Relaxed surfaces of Sr12Al14O33 (I-4)

Miller indices refer to the conventional cell with roughly a = 12.5 Å, c = 12.4 Å. A slab's termination, or an adsorbate's site, needn't be the most stable one. Unless it was free, the lattice is the bulk crystal's, which may come from another functional.

A (110) slab (28 Al, 66 O and 24 Sr atoms), relaxed in r2SCAN+rVV10 with the first 68 atoms held:
118
Lattice="10.6394 0 0 -3.6062 10.0096 0 0 0 33.5288" pbc="T T F"
O -0.508 1.561 12.071
O 1.454 7.691 12.061
Sr -0.032 5.687 12.332
Al 7.08 4.345 12.549
O 3.964 1.735 12.625
O 8.769 3.887 12.728
Sr -0.313 9.438 12.661
O 6.963 8.855 12.778
O 6.794 6.03 12.921
Al -0.736 2.688 13.399
O 0.76 3.614 13.557
O -1.318 7.365 13.622
Al 7.595 7.444 13.613
O 6.061 3.477 13.693
Al 2.24 7.571 13.653
O 3.957 7.65 13.71
Al 4.522 2.629 13.985
O 1.571 6.111 14.425
O 1.4 8.882 14.511
Sr 5.235 9.531 14.488
O 3.423 3.834 14.697
Al 1.762 4.394 14.76
Sr 5.078 5.719 14.76
O 9.362 1.935 14.858
O 6.856 7.56 15.23
O 4.885 1.653 15.426
Al 5.32 0 15.817
Sr 7.222 2.708 15.817
Sr -0.189 7.302 15.817
O 7.022 0.151 16.209
O 1.272 4.008 16.405
O 5.77 4.459 16.777
Sr 0.143 1.711 16.875
Al 7.053 8.151 16.875
O 5.964 9.524 16.938
Sr 3.676 3.15 17.147
O 0.759 9.333 17.123
O -1.906 8.555 17.21
Al 8.064 0.14 17.65
O 2.34 1.311 17.925
O 8.339 1.876 17.942
Al 0.913 4.664 18.022
O 0.252 6.261 18.013
Al -0.759 9.678 17.982
O 6.659 6.944 18.078
Al 6.295 5.223 18.236
O -0.146 3.431 18.714
O 2.454 4.547 18.857
O 7.808 4.563 18.907
Sr 1.863 7.909 18.974
O 3.806 9.322 19.01
Al 8.811 3.129 19.086
Sr -1.762 6.902 19.303
O 5.158 5.056 19.564
O -0.38 8.979 19.574
O 0 0 20.17
Sr 1.309 1.863 20.17
Al 3.517 5.005 20.17
Sr 5.724 8.146 20.17
O 8.577 2.686 20.766
O 3.008 6.566 20.777
Sr 7.091 0.682 21.037
O 7.48 6.74 21.331
Al -0.042 9.35 21.255
Sr 6.81 4.433 21.366
O 1.647 8.892 21.434
O 3.447 3.85 21.484
O 3.277 1.025 21.626
O 4.836 8.934 7.743
O 2.362 4.452 7.901
Sr 3.582 7.002 7.907
Sr 7.015 8.088 8.207
O -1.644 9.092 8.319
O 5.188 3.448 8.513
Al 3.467 3.305 8.587
O 3.063 1.777 9.249
O 5.524 6.322 9.318
Al 4.561 9.733 9.26
O 1.635 6.759 9.375
Al 2.675 0.054 9.485
O 7.715 1.354 9.51
Al 1.795 5.047 9.465
Al 5.334 4.669 9.754
O 3.369 8.702 10.123
Sr 9.009 3.059 10.245
O 3.476 4.463 10.216
O 6.057 9.348 10.203
O 0.598 9.482 10.222
Sr 5.518 1.591 10.325
O 0.545 4.277 10.378
Al 1.73 8.168 10.389
O 6.542 4.026 10.894
O 1.681 0.236 10.989
Al 0.029 0.004 11.46
Sr 2.033 2.633 11.529
Sr 5.077 7.448 11.46
Al 2.754 7.655 22.132
O 5.82 2.364 22.236
Al 4.085 2.443 22.349
O 4.302 8.611 22.252
O 0.462 2.564 22.419
Al 9.375 2.625 22.381
O -1.024 8.488 22.444
Al -2.548 7.568 22.755
Al 5.54 9.504 23.02
O 8.67 1.125 23.146
O 8.467 3.893 23.129
O 7.051 8.896 23.394
Sr 1.686 0.807 23.506
Sr 1.884 4.406 23.536
O 2.178 6.87 23.525
O 3.402 2.459 23.959
O -2.147 6.576 24.103
Sr 6.789 2.53 24.535
Sr 0.131 7.29 24.524
Al 8.847 4.891 24.591
O -0.045 5.029 24.776
O 7.773 4.117 25.691

A (211) slab (42 Al, 99 O and 36 Sr atoms), relaxed in r2SCAN+rVV10 with the first 77 atoms held:
177
Lattice="10.6394 0 0 -0.0896 17.3555 0 0 0 30.8514" pbc="T T F"
Al 2.847 2.982 11.928
Al 8.038 12.235 12.006
O 6.939 13.634 12.018
Sr 6.81 8.802 12.466
Sr 1.309 5.979 12.721
O 8.577 6.989 12.824
O 3.447 8.356 12.86
O 7.412 3.19 12.996
O 2.239 12.072 13.11
O 10.266 0.666 13.383
O 4.789 14.642 13.409
O 9.286 15.218 13.504
Sr 0.099 13.222 13.552
O 3.859 0.042 13.669
Sr 5.469 1.95 13.674
O 3.226 3.176 13.656
O 0 4.366 13.655
O 8.401 12.113 13.742
Sr 1.718 9.798 14.001
Sr 7.091 5.391 14.063
O 5.805 7.49 14.338
Al 4.078 7.554 14.29
Al 9.363 7.684 14.261
O 0.441 7.782 14.271
O 8.523 9.249 14.346
O 3.277 5.984 14.401
Al 9.812 16.611 14.383
Sr 1.844 1.243 14.464
Sr 7.192 14.272 14.48
Al 4.43 16.02 14.479
Sr 9.33 2.754 14.59
Al 3.564 4.34 14.924
Al 8.836 10.879 14.911
Sr 3.659 12.89 14.967
O 10.539 11.207 15.174
O 5.253 4.033 15.309
O 5.971 16.338 15.259
O 0.685 16.377 15.294
O 3.34 8.466 15.63
O 8.674 17.132 15.615
O 8.694 6.809 15.661
O 3.37 15.3 15.695
O 1.217 13.568 15.808
O 6.614 1.692 15.907
Sr 1.562 6.637 16.148
O 2.447 11.022 16.124
O 5.856 13.071 16.076
Al 7.123 0.037 16.166
O 7.882 4.213 16.163
Al 1.688 15.226 16.168
O 0.447 2.12 16.299
O 2.545 4.162 16.349
Sr 6.934 8.537 16.269
O 7.882 10.949 16.38
Al 0.941 11.92 16.426
Al 6.387 3.332 16.491
Al 8.884 5.491 16.813
Al 3.536 9.802 16.757
O 5.217 10.319 16.845
Al 6.364 11.679 16.949
Al 1.005 3.575 17.027
O 10.545 4.975 17.038
Sr 10.416 0.142 17.487
Sr 4.826 14.675 17.741
O 1.454 15.685 17.844
O 6.963 17.052 17.881
O 0.289 11.886 18.017
O 5.845 3.412 18.131
O 8.395 5.983 18.429
O 3.143 9.362 18.404
O 2.253 6.559 18.525
Sr 3.706 4.562 18.573
O 7.375 8.738 18.69
Sr 8.986 10.646 18.695
O 6.743 11.873 18.677
O 3.517 13.063 18.676
O 1.368 3.453 18.763
Sr 8.24 15.059 7.735
O 9.898 16.779 7.84
O 5.651 15.028 8.08
O 6.498 9.456 8.462
O 1.111 5.697 8.569
Sr 6.84 4.714 8.681
O 5.529 6.55 8.69
O 0.111 8.592 8.713
O 4.872 3.507 8.754
Sr 1.531 10.318 8.81
O 10.208 11.631 8.773
Sr 3.438 14.339 8.995
Sr 8.7 0.968 9.111
Sr 3.432 5.418 9.111
Al 0.293 16.175 9.127
Sr 8.746 9.751 9.183
O 5.15 0.497 9.332
O 10.149 14.541 9.324
O 2.006 16.073 9.301
Al 5.786 16.257 9.327
Al 0.818 7.184 9.42
Al 6.165 7.991 9.352
O 7.503 16.374 9.574
Al 5.271 2.191 9.804
Sr 5.467 10.969 9.908
Al 10.558 12.913 9.869
O 7.01 2.546 10.108
Sr 0.228 4.223 10.18
O 2.385 7.715 10.151
O 1.662 12.724 10.224
O 7.689 7.646 10.293
O 10.344 17.119 10.587
O 8.328 4.865 10.744
O 5.131 8.646 10.671
O 4.935 15.486 10.711
O 10.468 6.616 10.796
O 3.022 10.387 10.84
O 9.523 2.304 11.073
O 2.38 4.421 11.118
Al 8.769 6.542 11.135
Al 3.449 8.666 11.135
O 4.284 12.857 11.099
Sr 3.243 17.28 11.062
O 7.424 10.832 11.224
Sr 8.742 15.293 11.24
O 4.337 2.216 11.331
Al 8.021 3.228 11.382
Al 2.747 12.039 11.44
O 9.584 12.836 11.37
Al -0.005 1.094 11.718
O 1.643 1.68 11.814
Al 5.252 14.159 11.794
Sr 10.166 14.184 18.603
Sr 5.15 1.114 18.655
O 7.551 14.573 18.763
O 1.844 0.707 18.911
O 3.976 16.348 19.32
Al 7.658 16.255 19.277
Al 2.235 16.429 19.259
Al 2.849 7.908 19.397
Sr 5.421 9.82 19.414
Sr 2.049 11.275 19.438
Sr 0.138 5.539 19.499
Al 8.014 7.375 19.525
O 9.384 16.458 19.456
Al 7.157 13.207 19.763
Al 1.841 2.134 19.876
Sr 7.26 4.37 19.867
O 9.631 7.966 20.141
O 4.339 7.558 20.218
O 0.823 13.119 20.229
O 3.519 2.523 20.299
O 6.414 2.251 20.361
Al 4.166 12.88 20.424
O 8.69 12.66 20.451
O 5.721 13.69 20.615
O 6.947 6.675 20.685
O 1.748 8.571 20.705
O 9.454 4.093 20.85
O 1.537 15.843 20.801
O 6.852 16.826 20.78
Al 0.108 9.019 20.864
O 4.086 11.153 20.886
O 0.636 1.816 21.163
O 5.077 4.649 21.174
O 10.473 10.679 21.155
Al 4.949 2.831 21.307
Al 10.202 12.51 21.32
Al 9.752 2.553 21.41
Al 5.324 6.479 21.382
Al 1.539 14.183 21.428
Sr 4.694 15.817 21.511
Al 6.916 1.085 21.554
O 3.221 13.819 21.618
Sr 10.134 16.799 21.618
O 8.615 1.406 22.013
O 5.396 1.455 22.426
Sr 3.692 9.077 22.351
O 0.118 13.77 22.471
O 4.919 7.318 22.817
